Relaxed surfaces of InTe3 (Im-3m)

Miller indices refer to the conventional cell with roughly a = 6.2 Å. A slab's termination, or an adsorbate's site, needn't be the most stable one. Unless it was free, the lattice is the bulk crystal's, which may come from another functional.

A (310) slab (14 In and 42 Te atoms), relaxed in r2SCAN+rVV10 with the first 20 atoms held:
56
Lattice="6.2746 0 0 0 19.8421 0 0 0 28.2295" pbc="T T F"
Te 0 4.961 12.131
Te 3.137 4.961 12.131
Te 0 14.882 12.131
Te 3.137 14.882 12.131
Te 0 7.937 13.123
In 3.137 7.937 13.123
In 0 17.858 13.123
Te 3.137 17.858 13.123
Te 0 0.992 14.115
Te 3.137 0.992 14.115
Te 0 10.913 14.115
Te 3.137 10.913 14.115
In 0 3.968 15.107
Te 3.137 3.968 15.107
Te 0 13.889 15.107
In 3.137 13.889 15.107
Te 0 6.945 16.099
Te 3.137 6.945 16.099
Te 0 16.866 16.099
Te 3.137 16.866 16.099
Te 3.137 19.219 7.205
In 0 0.211 7.485
Te 0 3.226 7.817
Te 3.137 3.037 8.288
Te 0 12.841 8.329
Te 3.137 12.574 8.406
Te 0 15.762 8.959
In 3.137 15.669 9.127
In 0 5.867 9.285
Te 3.137 5.896 9.35
Te 3.137 18.852 9.925
Te 0 8.953 10.012
Te 0 18.552 10.145
Te 3.137 8.766 10.214
In 3.137 1.895 11.051
In 0 11.809 11.11
Te 3.137 11.893 11.153
Te 0 1.967 11.297
Te 0 0.017 16.933
Te 3.137 9.933 17.076
In 0 10.017 17.119
In 3.137 0.089 17.178
Te 3.137 13.061 18.016
Te 0 3.274 18.085
Te 0 12.874 18.217
Te 3.137 2.975 18.304
Te 3.137 15.93 18.879
In 0 15.959 18.945
In 3.137 6.158 19.103
Te 0 6.064 19.27
Te 3.137 9.252 19.824
Te 0 8.985 19.9
Te 3.137 18.789 19.942
Te 0 18.601 20.413
In 0 1.773 20.744
Te 3.137 2.608 21.024

A (321) slab (7 In and 21 Te atoms), relaxed in r2SCAN+rVV10 with the first 10 atoms held:
28
Lattice="5.434 0 0 -1.8113 13.5547 0 0 0 26.0787" pbc="T T F"
In 0 2.905 11.362
Te 1.811 9.682 11.362
Te 3.623 0.484 12.201
Te 0 7.261 12.201
Te 3.623 4.841 13.039
In 0 11.618 13.039
Te 1.811 2.42 13.878
Te 3.623 9.198 13.878
Te 0 0 14.716
In 1.811 6.777 14.716
Te 0.169 1.689 7.404
In 2.048 12.242 7.64
Te 0.168 6.217 8.169
Te -0.699 10.278 8.446
Te 3.753 3.347 8.73
Te 1.918 1.096 9.532
In 3.786 7.875 9.793
Te 1.795 5.458 10.304
Te 3.637 12.13 10.312
Te 0.063 4.26 15.51
Te 1.821 11.277 15.529
Te -0.128 8.565 16.241
In 3.444 1.977 16.496
Te 3.471 6.313 17.167
Te -0.342 13.196 17.22
Te 1.747 3.975 17.82
In 3.359 10.562 18.129
Te 4.897 0.899 18.727
